Relaxed structures from a DFT study of the reaction Cl* + H* → HCl(g) (recombinative desorption) at the two atoms of one dimer (Ge-Cl and Ge-H) on otherwise clean Ge0.875Sn0.125(001)-2×1, strained to the lattice of Ge (−1.9%)

They can include metastable forms and reference structures, such as a clean host or a free molecule. Learned potentials proposed many of the starting structures, and made any amorphous part.

A slab (ClGe99H33Sn13), relaxed in r2SCAN+rVV10 with the first 64 atoms held:
146
Lattice="16.001 0 0 0 16.001 0 0 0 25" pbc="T T F"
H 14.001 0.708 6
H 14.001 3.292 6
H 14.001 4.708 6
H 14.001 7.292 6
H 2 0.843 6.119
H 6 0.843 6.119
H 10.001 0.843 6.119
H 2 3.157 6.119
H 6 3.157 6.119
H 10.001 3.157 6.119
H 2 4.844 6.119
H 6 4.844 6.119
H 10.001 4.844 6.119
H 2 7.157 6.119
H 6 7.157 6.119
H 10.001 7.157 6.119
H 2 8.844 6.119
H 6 8.844 6.119
H 10.001 8.844 6.119
H 14.001 8.844 6.119
H 2 11.157 6.119
H 6 11.157 6.119
H 10.001 11.157 6.119
H 14.001 11.157 6.119
H 2 12.844 6.119
H 6 12.844 6.119
H 10.001 12.844 6.119
H 14.001 12.844 6.119
H 2 15.158 6.119
H 6 15.158 6.119
H 10.001 15.158 6.119
H 14.001 15.158 6.119
Ge 2 2 7.136
Ge 6 2 7.136
Ge 10.001 2 7.136
Sn 14.001 2 7.136
Ge 2 6 7.136
Ge 6 6 7.136
Ge 10.001 6 7.136
Sn 14.001 6 7.136
Ge 2 10.001 7.136
Ge 6 10.001 7.136
Ge 10.001 10.001 7.136
Ge 14.001 10.001 7.136
Ge 2 14.001 7.136
Ge 6 14.001 7.136
Ge 10.001 14.001 7.136
Ge 14.001 14.001 7.136
Ge 0 2 8.596
Sn 4 2 8.596
Ge 8.001 2 8.596
Ge 12.001 2 8.596
Sn 0 6 8.596
Ge 4 6 8.596
Ge 8.001 6 8.596
Ge 12.001 6 8.596
Ge 0 10.001 8.596
Ge 4 10.001 8.596
Ge 8.001 10.001 8.596
Ge 12.001 10.001 8.596
Ge 0 14.001 8.596
Ge 4 14.001 8.596
Ge 8.001 14.001 8.596
Ge 12.001 14.001 8.596
Ge 7.978 0.006 10.038
Ge 12.008 0.002 10.024
Ge 7.91 4 9.997
Ge 12.112 3.99 10
Ge 3.983 7.995 10.001
Ge 11.958 8.005 9.981
Ge 4.044 12.008 9.996
Ge 8.005 12.005 9.991
Ge 12.057 12 10.029
Ge 15.992 12.002 10.014
Ge 15.91 15.999 10.02
Ge 0.013 3.898 10.114
Ge 4.026 4.096 10.114
Ge 0.045 8.108 10.082
Sn 7.947 7.992 10.199
Sn 4.009 15.9 10.297
Ge 2.028 8.019 11.427
Ge 2.025 11.989 11.373
Ge 10.021 11.975 11.365
Ge 10 15.97 11.384
Ge 13.954 0.003 11.538
Ge 14.031 3.887 11.538
Ge 2.013 3.997 11.456
Sn 10.025 4.006 11.506
Ge 14.04 12.043 11.539
Ge 6.039 12.091 11.47
Ge 6.004 4.015 11.572
Ge 5.807 7.928 11.637
Ge 10.12 8.013 11.554
Sn 13.966 8.113 11.609
Ge 1.777 15.962 11.561
Ge 6.151 15.991 11.727
Ge 10.009 13.964 12.743
Ge 1.953 6.012 12.825
Ge 2.021 10.014 12.82
Ge 10.149 10.054 12.843
Ge 10.028 1.839 12.944
Ge 1.957 2.013 12.871
Ge 1.953 13.917 12.882
Ge 10.083 6.094 13.025
Ge 13.998 14.026 12.984
Ge 5.962 2.042 13.067
Ge 13.992 1.959 13.053
Ge 5.867 5.963 13.089
Sn 5.966 10.059 13.132
Ge 6.076 13.962 13.105
Sn 13.988 5.887 13.229
Ge 14.016 10.194 13.166
Ge 11.917 13.937 14.312
Ge 3.904 2.216 14.395
Ge 3.824 5.883 14.432
Ge 0.124 9.94 14.403
Ge 8.247 10.041 14.432
Ge 3.938 13.776 14.395
Ge 8.17 14.075 14.426
Ge 0.042 1.918 14.46
Ge 11.978 2.149 14.502
Ge 11.957 10.223 14.492
Ge 15.991 14.143 14.462
Ge 0.192 6.14 14.556
Ge 3.797 10.186 14.57
Sn 8.017 1.756 14.693
Ge 11.848 5.958 14.694
Sn 7.995 6.081 14.664
Ge 11.05 0.026 15.251
Ge 1.05 3.986 15.304
Ge 2.96 8.024 15.265
Ge 0.956 12.077 15.268
Ge 9.21 12.076 15.276
Sn 2.958 15.996 15.376
Ge 9.178 3.917 15.537
Ge 11.478 8.145 15.756
Ge 8.987 8.209 15.837
Ge 0.339 0.024 16.103
Ge 3.44 4.022 16.064
Ge 0.602 8.084 16.088
Ge 3.326 12.06 16.142
Ge 11.564 12.14 16.08
Ge 11.544 3.985 16.199
Ge 8.723 15.715 16.258
H 11.949 8.229 17.218
Cl 8.248 8.535 17.873

A slab (ClGe99H33Sn13), relaxed in r2SCAN+rVV10 with the first 64 atoms held:
146
Lattice="16.001 0 0 0 16.001 0 0 0 25" pbc="T T F"
H 14.001 0.708 6
H 14.001 3.292 6
H 14.001 4.708 6
H 14.001 7.292 6
H 2 0.843 6.119
H 6 0.843 6.119
H 10.001 0.843 6.119
H 2 3.157 6.119
H 6 3.157 6.119
H 10.001 3.157 6.119
H 2 4.844 6.119
H 6 4.844 6.119
H 10.001 4.844 6.119
H 2 7.157 6.119
H 6 7.157 6.119
H 10.001 7.157 6.119
H 2 8.844 6.119
H 6 8.844 6.119
H 10.001 8.844 6.119
H 14.001 8.844 6.119
H 2 11.157 6.119
H 6 11.157 6.119
H 10.001 11.157 6.119
H 14.001 11.157 6.119
H 2 12.844 6.119
H 6 12.844 6.119
H 10.001 12.844 6.119
H 14.001 12.844 6.119
H 2 15.158 6.119
H 6 15.158 6.119
H 10.001 15.158 6.119
H 14.001 15.158 6.119
Ge 2 2 7.136
Ge 6 2 7.136
Ge 10.001 2 7.136
Sn 14.001 2 7.136
Ge 2 6 7.136
Ge 6 6 7.136
Ge 10.001 6 7.136
Sn 14.001 6 7.136
Ge 2 10.001 7.136
Ge 6 10.001 7.136
Ge 10.001 10.001 7.136
Ge 14.001 10.001 7.136
Ge 2 14.001 7.136
Ge 6 14.001 7.136
Ge 10.001 14.001 7.136
Ge 14.001 14.001 7.136
Ge 0 2 8.596
Sn 4 2 8.596
Ge 8.001 2 8.596
Ge 12.001 2 8.596
Sn 0 6 8.596
Ge 4 6 8.596
Ge 8.001 6 8.596
Ge 12.001 6 8.596
Ge 0 10.001 8.596
Ge 4 10.001 8.596
Ge 8.001 10.001 8.596
Ge 12.001 10.001 8.596
Ge 0 14.001 8.596
Ge 4 14.001 8.596
Ge 8.001 14.001 8.596
Ge 12.001 14.001 8.596
Ge 8.019 0.004 10.029
Ge 12.049 0.005 10.032
Ge 15.941 0 10.006
Ge 7.839 4.004 9.993
Ge 12.039 3.983 10.001
Ge 4.043 7.999 10.02
Ge 11.998 8.006 9.991
Ge 4.018 12.008 9.997
Ge 7.985 12.003 10.005
Ge 12.045 11.994 10.009
Ge 15.974 12.001 10.019
Ge 15.959 3.898 10.12
Ge 3.954 4.101 10.112
Ge 0.119 8.109 10.08
Sn 7.995 7.989 10.202
Sn 4.088 15.906 10.285
Ge 10.027 11.948 11.349
Ge 1.994 12.025 11.387
Ge 10.037 15.937 11.38
Ge 1.844 -0.001 11.495
Ge 14.008 -0.001 11.543
Ge 13.955 3.863 11.528
Ge 1.943 4.015 11.477
Sn 9.933 3.951 11.505
Ge 2.094 8.046 11.452
Ge 14.001 12.047 11.526
Ge 5.998 12.091 11.479
Ge 5.92 4.039 11.566
Ge 10.171 8.01 11.572
Sn 14.039 8.1 11.594
Ge 6.223 -0.001 11.735
Ge 5.875 7.941 11.662
Ge 10.018 13.925 12.725
Ge 2.042 10.059 12.85
Ge 1.941 14.003 12.842
Ge 1.922 1.998 12.855
Ge 1.962 6.032 12.861
Ge 10.092 10.056 12.866
Ge 9.978 1.785 12.964
Ge 5.913 2.059 13.04
Ge 10.058 6.059 13.001
Ge 14.005 14.012 12.983
Ge 13.959 1.952 13.062
Ge 5.896 5.968 13.116
Ge 14.048 10.179 13.138
Ge 6.067 13.968 13.097
Sn 14.018 5.871 13.203
Sn 6.025 10.077 13.17
Ge 11.93 14.154 14.308
Ge 3.862 1.886 14.382
Ge 0.019 2.127 14.442
Ge 0.133 10.169 14.44
Ge 0.018 13.854 14.419
Ge 8.187 13.861 14.369
Ge 3.913 14.071 14.367
Ge 11.915 1.827 14.475
Ge 3.852 6.135 14.46
Ge 11.997 10.054 14.463
Ge 8.282 10.254 14.513
Ge 0.192 5.837 14.606
Ge 3.845 9.887 14.591
Sn 7.927 2.195 14.739
Sn 8.042 5.988 14.674
Ge 11.881 6.014 14.663
Ge 2.99 3.992 15.222
Ge 1.006 8.022 15.289
Ge 2.932 12.016 15.258
Ge 11.01 12.117 15.274
Ge 9.06 15.946 15.284
Ge 0.854 15.981 15.257
Ge 10.926 3.905 15.402
Ge 11.289 8.106 15.798
Ge 8.799 8.245 15.781
Ge 0.665 3.92 16.136
Ge 3.361 7.977 16.122
Ge 0.555 12.03 16.091
Ge 8.665 12.127 16.126
Ge 11.479 15.911 16.06
Sn 3.416 15.971 16.263
Ge 8.684 4.073 16.45
H 11.883 8.184 17.212
Cl 8.169 8.462 17.869

A slab (Ge99H32Sn13), relaxed in r2SCAN+rVV10 with the first 64 atoms held:
144
Lattice="16.001 0 0 0 16.001 0 0 0 25" pbc="T T F"
H 14.001 0.708 6
H 14.001 3.292 6
H 14.001 4.708 6
H 14.001 7.292 6
H 2 0.843 6.119
H 6 0.843 6.119
H 10.001 0.843 6.119
H 2 3.157 6.119
H 6 3.157 6.119
H 10.001 3.157 6.119
H 2 4.844 6.119
H 6 4.844 6.119
H 10.001 4.844 6.119
H 2 7.157 6.119
H 6 7.157 6.119
H 10.001 7.157 6.119
H 2 8.844 6.119
H 6 8.844 6.119
H 10.001 8.844 6.119
H 14.001 8.844 6.119
H 2 11.157 6.119
H 6 11.157 6.119
H 10.001 11.157 6.119
H 14.001 11.157 6.119
H 2 12.844 6.119
H 6 12.844 6.119
H 10.001 12.844 6.119
H 14.001 12.844 6.119
H 2 15.158 6.119
H 6 15.158 6.119
H 10.001 15.158 6.119
H 14.001 15.158 6.119
Ge 2 2 7.136
Ge 6 2 7.136
Ge 10.001 2 7.136
Sn 14.001 2 7.136
Ge 2 6 7.136
Ge 6 6 7.136
Ge 10.001 6 7.136
Sn 14.001 6 7.136
Ge 2 10.001 7.136
Ge 6 10.001 7.136
Ge 10.001 10.001 7.136
Ge 14.001 10.001 7.136
Ge 2 14.001 7.136
Ge 6 14.001 7.136
Ge 10.001 14.001 7.136
Ge 14.001 14.001 7.136
Ge 0 2 8.596
Sn 4 2 8.596
Ge 8.001 2 8.596
Ge 12.001 2 8.596
Sn 0 6 8.596
Ge 4 6 8.596
Ge 8.001 6 8.596
Ge 12.001 6 8.596
Ge 0 10.001 8.596
Ge 4 10.001 8.596
Ge 8.001 10.001 8.596
Ge 12.001 10.001 8.596
Ge 0 14.001 8.596
Ge 4 14.001 8.596
Ge 8.001 14.001 8.596
Ge 12.001 14.001 8.596
Ge 7.973 0.006 10.036
Ge 12.009 0.002 10.021
Ge 7.911 4.005 10.001
Ge 12.124 3.992 9.997
Ge 3.986 7.996 10.002
Ge 11.95 8.006 9.977
Ge 4.047 12.006 10.001
Ge 7.998 12.006 9.99
Ge 12.054 11.998 10.032
Ge 15.992 12 10.014
Ge 15.911 15.998 10.021
Ge 0.024 3.897 10.112
Ge 4.037 4.098 10.119
Ge 0.047 8.107 10.081
Sn 7.925 7.991 10.2
Sn 4.006 15.901 10.295
Ge 2.028 8.017 11.426
Ge 2.024 11.99 11.374
Ge 10.013 11.986 11.363
Ge 9.999 15.975 11.372
Ge 14.041 3.875 11.534
Ge 2.021 3.996 11.458
Sn 10.04 4.011 11.502
Ge 10.107 8.023 11.543
Ge 14.037 12.04 11.54
Ge 6.041 12.082 11.483
Ge 13.954 15.996 11.535
Ge 6.012 4.028 11.588
Sn 13.961 8.112 11.596
Ge 1.777 15.962 11.563
Ge 5.794 7.932 11.655
Ge 6.146 15.996 11.723
Ge 10.002 13.975 12.739
Ge 1.956 6.012 12.826
Ge 2.017 10.013 12.816
Ge 10.097 10.057 12.846
Ge 10.029 1.842 12.93
Ge 1.961 2.012 12.875
Ge 1.953 13.917 12.883
Ge 13.995 1.949 13.05
Ge 10.066 6.115 13.038
Ge 13.996 14.019 12.985
Ge 5.967 2.044 13.067
Ge 5.899 5.972 13.12
Ge 6.071 13.967 13.1
Sn 14.006 5.888 13.21
Sn 5.999 10.057 13.164
Ge 14.018 10.179 13.161
Ge 11.913 13.912 14.306
Ge 3.907 2.216 14.399
Ge 3.831 5.884 14.431
Ge 0.123 9.931 14.407
Ge 3.937 13.777 14.395
Ge 8.163 14.079 14.418
Ge 0.042 1.906 14.461
Ge 11.975 2.123 14.484
Ge 8.255 9.913 14.521
Ge 11.95 10.211 14.478
Ge 15.991 14.138 14.462
Ge 0.196 6.133 14.559
Ge 3.798 10.184 14.56
Sn 8.028 1.794 14.684
Ge 11.891 5.889 14.715
Sn 8.01 6.275 14.715
Ge 11.053 0.003 15.245
Ge 9.149 12.036 15.236
Ge 1.038 3.976 15.306
Ge 2.96 8.022 15.261
Ge 0.952 12.071 15.268
Ge 11.076 8.082 15.402
Sn 2.963 15.996 15.379
Ge 9.115 4.017 15.493
Ge 0.341 0.016 16.104
Ge 3.427 4.024 16.06
Ge 0.605 8.077 16.09
Ge 3.321 12.054 16.135
Ge 11.504 12.122 16.063
Ge 11.484 3.929 16.192
Ge 8.725 15.731 16.247
Ge 8.747 8.278 16.347
